Relaxed structures: P42/mnm MoO2(100) on Pbcn V2C(010)

5 cells of MoO2(100) on 3 of V2C(010), with [010] along [001]; the film is strained by +1.7% and −0.1% in the plane and −1.2% along its normal. The learned potential PET-MAD placed the film on the substrate, for up to three pairs of terminations. DFT then relaxed up to 6 Å on each side of the interface, with the rest of the substrate held and the rest of the film rigid, and the same atoms of each slab alone.

The interface (30 C, 25 Mo, 50 O and 60 V atoms), relaxed in r2SCAN+rVV10:
165
Lattice="0 4.997 0 -13.5111 0 0 0 0 40.32" pbc="T T F"
C -9.006 1.245 7.233
C -4.503 1.245 7.233
C 0.001 1.245 7.233
V -10.129 2.794 7.361
V -5.625 2.794 7.361
V -1.122 2.794 7.361
V -12.39 4.696 7.362
V -7.887 4.696 7.362
V -3.383 4.696 7.362
V -10.233 0.342 8.574
V -5.729 0.342 8.574
V -1.226 0.342 8.574
V -12.284 2.15 8.573
V -7.78 2.15 8.573
V -3.277 2.15 8.573
C -9.006 3.744 8.655
C -4.503 3.744 8.655
C 0.001 3.744 8.655
C -11.259 1.246 10.086
C -6.756 1.246 10.086
C -2.252 1.246 10.086
V -10.094 2.862 10.129
V -5.59 2.862 10.129
V -1.086 2.862 10.129
V -12.426 4.627 10.131
V -7.922 4.627 10.131
V -3.418 4.627 10.131
V -10.107 0.373 11.467
V -5.603 0.373 11.467
V -1.1 0.373 11.467
V -12.412 2.122 11.465
V -7.909 2.122 11.465
V -3.405 2.122 11.465
C -11.26 3.745 11.511
C -6.756 3.745 11.511
C -2.252 3.745 11.511
C -9.007 1.249 12.932
C -4.504 1.249 12.932
C 0 1.249 12.932
V -10.17 2.877 12.98
V -5.666 2.877 12.98
V -1.162 2.877 12.98
V -12.349 4.618 12.98
V -7.845 4.618 12.98
V -3.341 4.618 12.98
V -10.17 0.379 14.321
V -5.666 0.379 14.321
V -1.162 0.379 14.321
V -12.349 2.12 14.321
V -7.845 2.12 14.321
V -3.341 2.12 14.321
C -9.007 3.748 14.369
C -4.504 3.748 14.369
C 0 3.748 14.369
C -11.241 1.234 15.79
C -2.272 1.245 15.787
C -6.757 1.258 15.821
V -1.111 2.868 15.814
V -12.404 4.599 15.839
V -10.076 2.859 15.858
V -5.599 2.894 15.868
V -7.921 4.625 15.872
V -3.433 4.626 15.851
V -1.096 0.353 17.143
V -12.432 2.102 17.119
V -10.095 0.373 17.205
V -5.608 0.404 17.231
V -7.916 2.127 17.218
V -3.438 2.133 17.171
C -11.232 3.721 17.229
C -2.266 3.739 17.209
C -6.762 3.77 17.278
C -0.017 1.162 18.614
V -1.12 2.816 18.59
C -9.014 1.209 18.692
C -4.472 1.292 18.681
V -12.323 4.576 18.699
V -3.309 4.607 18.727
V -10.167 2.889 18.759
V -5.665 2.952 18.785
V -7.907 4.497 18.805
V -12.263 2.101 19.782
V -1.126 0.202 19.957
V -7.783 2.049 20.036
V -3.257 2.213 19.98
C -13.481 3.645 20.072
V -10.071 0.4 20.155
V -5.432 0.538 20.2
C -4.464 3.833 20.203
C -9.025 3.717 20.314
O -1.534 1.561 21.127
O -6.678 1.298 21.46
O -9.248 1.36 21.497
O -4.085 1.428 21.511
O -11.89 1.658 21.476
Mo -5.418 2.918 21.838
Mo -10.421 3.024 21.794
Mo -0.037 2.853 22.121
Mo -7.977 2.731 22.435
Mo -2.515 2.758 22.404
O -12.036 3.98 22.888
O -3.961 3.929 23.075
O -6.602 3.966 23.112
O -9.312 4.002 23.192
O -1.243 4.051 23.16
O -13.419 1.497 23.547
O -10.661 1.501 23.636
O -5.315 1.547 23.625
O -2.553 1.373 23.703
O -7.977 1.412 23.793
Mo -12.03 0.342 24.473
Mo -9.469 0.347 24.623
Mo -6.484 0.336 24.61
Mo -4.071 0.328 24.56
Mo -1.099 0.338 24.645
O -13.369 4.174 25.625
O -10.691 4.17 25.628
O -7.981 4.242 25.598
O -2.552 4.248 25.59
O -5.262 4.153 25.651
O -12.039 1.697 25.968
O -9.331 1.669 26.024
O -6.606 1.679 26.029
O -3.932 1.688 25.989
O -1.203 1.692 25.998
Mo -13.379 2.804 27.001
Mo -10.677 2.804 27.001
Mo -7.974 2.804 27.001
Mo -5.272 2.804 27.001
Mo -2.57 2.804 27.001
O -12.027 3.876 28.098
O -9.325 3.876 28.098
O -6.623 3.876 28.098
O -3.921 3.876 28.098
O -1.218 3.876 28.098
O -13.38 1.383 28.38
O -10.678 1.383 28.38
O -7.976 1.383 28.38
O -5.273 1.383 28.38
O -2.571 1.383 28.38
Mo -12.029 0.292 29.385
Mo -9.327 0.292 29.385
Mo -6.625 0.292 29.385
Mo -3.922 0.292 29.385
Mo -1.22 0.292 29.385
O -13.379 4.248 30.572
O -10.677 4.248 30.572
O -7.974 4.248 30.572
O -5.272 4.248 30.572
O -2.57 4.248 30.572
O -12.03 1.672 30.895
O -9.327 1.672 30.895
O -6.625 1.672 30.895
O -3.923 1.672 30.895
O -1.221 1.672 30.895
Mo -13.383 2.829 31.769
Mo -10.681 2.829 31.769
Mo -7.979 2.829 31.769
Mo -5.277 2.829 31.769
Mo -2.574 2.829 31.769
O -12.034 2.968 33.113
O -9.332 2.968 33.113
O -6.63 2.968 33.113
O -3.927 2.968 33.113
O -1.225 2.968 33.113

The strained slab of P42/mnm MoO2(100) alone (25 Mo and 50 O atoms), relaxed in r2SCAN+rVV10:
75
Lattice="0 4.997 0 -13.5111 0 0 0 0 25.6" pbc="T T F"
O -9.365 2.534 6.748
O -6.601 2.543 6.742
O -1.226 2.572 6.691
O -12.004 2.414 6.827
O -3.955 2.404 6.835
Mo -13.42 2.816 8.066
Mo -10.646 2.776 8.146
Mo -7.981 2.848 8.053
Mo -5.323 2.777 8.14
Mo -2.538 2.812 8.069
O -12.042 4.031 8.83
O -3.922 4.026 8.83
O -9.318 4.087 8.818
O -6.646 4.089 8.817
O -1.224 4.087 8.816
O -13.391 1.475 9.31
O -7.981 1.502 9.322
O -2.574 1.47 9.31
O -10.695 1.394 9.36
O -5.268 1.399 9.356
Mo -12.131 0.319 10.443
Mo -9.21 0.33 10.45
Mo -6.749 0.33 10.45
Mo -3.843 0.318 10.443
Mo -1.218 0.318 10.455
O -10.686 4.229 11.394
O -5.277 4.227 11.397
O -2.565 4.181 11.448
O -13.398 4.178 11.451
O -7.981 4.164 11.463
O -12.046 1.698 11.768
O -9.322 1.7 11.781
O -6.64 1.699 11.781
O -3.918 1.697 11.766
O -1.226 1.696 11.787
Mo -13.386 2.796 12.837
Mo -10.684 2.796 12.837
Mo -7.981 2.796 12.837
Mo -5.279 2.796 12.837
Mo -2.577 2.796 12.837
O -12.034 3.868 13.933
O -9.332 3.868 13.933
O -6.63 3.868 13.933
O -3.928 3.868 13.933
O -1.226 3.868 13.933
O -13.387 1.375 14.216
O -10.685 1.375 14.216
O -7.983 1.375 14.216
O -5.28 1.375 14.216
O -2.578 1.375 14.216
Mo -12.036 0.284 15.221
Mo -9.334 0.284 15.221
Mo -6.632 0.284 15.221
Mo -3.929 0.284 15.221
Mo -1.227 0.284 15.221
O -13.386 4.24 16.408
O -10.684 4.24 16.408
O -7.981 4.24 16.408
O -5.279 4.24 16.408
O -2.577 4.24 16.408
O -12.037 1.664 16.731
O -9.334 1.664 16.731
O -6.632 1.664 16.731
O -3.93 1.664 16.731
O -1.228 1.664 16.731
Mo -13.39 2.821 17.605
Mo -10.688 2.821 17.605
Mo -7.986 2.821 17.605
Mo -5.284 2.821 17.605
Mo -2.581 2.821 17.605
O -12.041 2.959 18.949
O -9.339 2.959 18.949
O -6.636 2.959 18.949
O -3.934 2.959 18.949
O -1.232 2.959 18.949

The interface (30 C, 25 Mo, 50 O and 60 V atoms), relaxed in r2SCAN+rVV10:
165
Lattice="0 4.997 0 -13.5111 0 0 0 0 40.32" pbc="T T F"
C -9.008 3.747 7.184
C -4.504 3.747 7.184
C 0 3.747 7.184
V -9.957 0.379 7.371
V -5.454 0.379 7.371
V -0.95 0.379 7.371
V -12.585 2.102 7.381
V -8.081 2.102 7.381
V -3.578 2.102 7.381
C -11.261 1.245 8.609
C -6.757 1.245 8.609
C -2.253 1.245 8.609
V -10.12 2.885 8.673
V -5.616 2.885 8.673
V -1.113 2.885 8.673
V -12.399 4.599 8.671
V -7.896 4.599 8.671
V -3.392 4.599 8.671
V -10.12 0.372 10.051
V -5.616 0.372 10.051
V -1.113 0.372 10.051
V -12.399 2.123 10.051
V -7.896 2.123 10.051
V -3.392 2.123 10.051
C -11.26 3.746 10.11
C -6.757 3.746 10.11
C -2.253 3.746 10.11
C -9.006 1.248 11.506
C -4.503 1.248 11.506
C 0.001 1.248 11.506
V -10.153 2.872 11.561
V -5.649 2.872 11.561
V -1.145 2.872 11.561
V -12.365 4.622 11.564
V -7.861 4.622 11.564
V -3.357 4.622 11.564
V -10.17 0.379 12.897
V -5.666 0.379 12.897
V -1.162 0.379 12.897
V -12.349 2.12 12.897
V -7.845 2.12 12.897
V -3.341 2.12 12.897
C -9.007 3.748 12.945
C -4.504 3.748 12.945
C 0 3.748 12.945
C -11.259 1.249 14.377
C -6.756 1.249 14.377
C -2.252 1.249 14.377
V -10.097 2.877 14.425
V -5.593 2.877 14.425
V -1.09 2.877 14.425
V -12.422 4.618 14.425
V -7.918 4.618 14.425
V -3.414 4.618 14.425
V -5.59 0.374 15.739
V -3.398 2.143 15.745
V -10.12 0.365 15.766
V -1.08 0.383 15.771
V -12.428 2.122 15.767
V -7.923 2.108 15.766
C -11.274 3.744 15.829
C -6.762 3.744 15.794
C -2.235 3.759 15.82
C -9.034 1.237 17.23
C -4.47 1.294 17.187
V -7.926 4.564 17.218
C -13.5 1.274 17.258
V -10.197 2.866 17.321
V -5.668 2.897 17.27
V -1.137 2.899 17.306
V -12.373 4.635 17.318
V -3.315 4.653 17.293
V -5.679 0.422 18.469
V -3.337 2.141 18.65
V -10.133 0.392 18.66
V -1.151 0.452 18.683
V -7.845 2.021 18.655
V -12.308 2.093 18.699
C -9.042 3.671 18.714
C -0.032 3.741 18.72
C -4.503 3.797 18.666
V -7.654 4.521 19.822
V -5.639 2.873 20.041
C -6.586 1.163 20.134
V -12.348 4.569 20.063
V -3.458 4.831 20.086
C -2.257 1.46 20.204
V -10.171 2.888 20.214
V -1.259 3.181 20.221
C -11.256 1.277 20.258
O -5.189 4.053 21.353
O -0.019 3.919 21.491
O -10.913 4.003 21.467
O -2.571 4.036 21.529
O -8.312 4.414 21.506
Mo -9.771 0.786 21.728
Mo -1.275 0.562 21.822
Mo -6.647 0.47 22.207
Mo -12.205 0.332 22.43
Mo -4.168 0.352 22.493
O -8.128 1.636 22.929
O -2.7 1.525 23.114
O -0.055 1.568 23.126
O -10.864 1.567 23.215
O -5.416 1.679 23.19
O -6.777 4.136 23.638
O -9.508 3.96 23.743
O -1.356 4.116 23.674
O -12.193 4.006 23.805
O -4.101 3.959 23.79
Mo -8.051 2.899 24.568
Mo -2.586 2.903 24.622
Mo -10.764 2.929 24.69
Mo -5.583 2.924 24.703
Mo -0.18 2.921 24.651
O -4.102 1.828 25.638
O -6.807 1.731 25.682
O -1.395 1.73 25.705
O -12.19 1.795 25.652
O -9.503 1.771 25.674
O -8.132 4.265 26.039
O -10.858 4.238 26.082
O -5.466 4.271 26.072
O -2.728 4.259 26.055
O -0.055 4.252 26.084
Mo -12.201 0.383 27.063
Mo -9.499 0.383 27.063
Mo -6.797 0.383 27.063
Mo -4.095 0.383 27.063
Mo -1.392 0.383 27.063
O -10.85 1.454 28.159
O -8.148 1.454 28.159
O -5.445 1.454 28.159
O -2.743 1.454 28.159
O -0.041 1.454 28.159
O -12.203 3.958 28.441
O -9.5 3.958 28.441
O -6.798 3.958 28.441
O -4.096 3.958 28.441
O -1.394 3.958 28.441
Mo -10.852 2.868 29.447
Mo -8.149 2.868 29.447
Mo -5.447 2.868 29.447
Mo -2.745 2.868 29.447
Mo -0.043 2.868 29.447
O -12.201 1.827 30.634
O -9.499 1.827 30.634
O -6.797 1.827 30.634
O -4.095 1.827 30.634
O -1.392 1.827 30.634
O -10.852 4.248 30.957
O -8.15 4.248 30.957
O -5.447 4.248 30.957
O -2.745 4.248 30.957
O -0.043 4.248 30.957
Mo -12.206 0.407 31.831
Mo -9.504 0.407 31.831
Mo -6.801 0.407 31.831
Mo -4.099 0.407 31.831
Mo -1.397 0.407 31.831
O -10.856 0.546 33.175
O -8.154 0.546 33.175
O -5.452 0.546 33.175
O -2.75 0.546 33.175
O -0.048 0.546 33.175
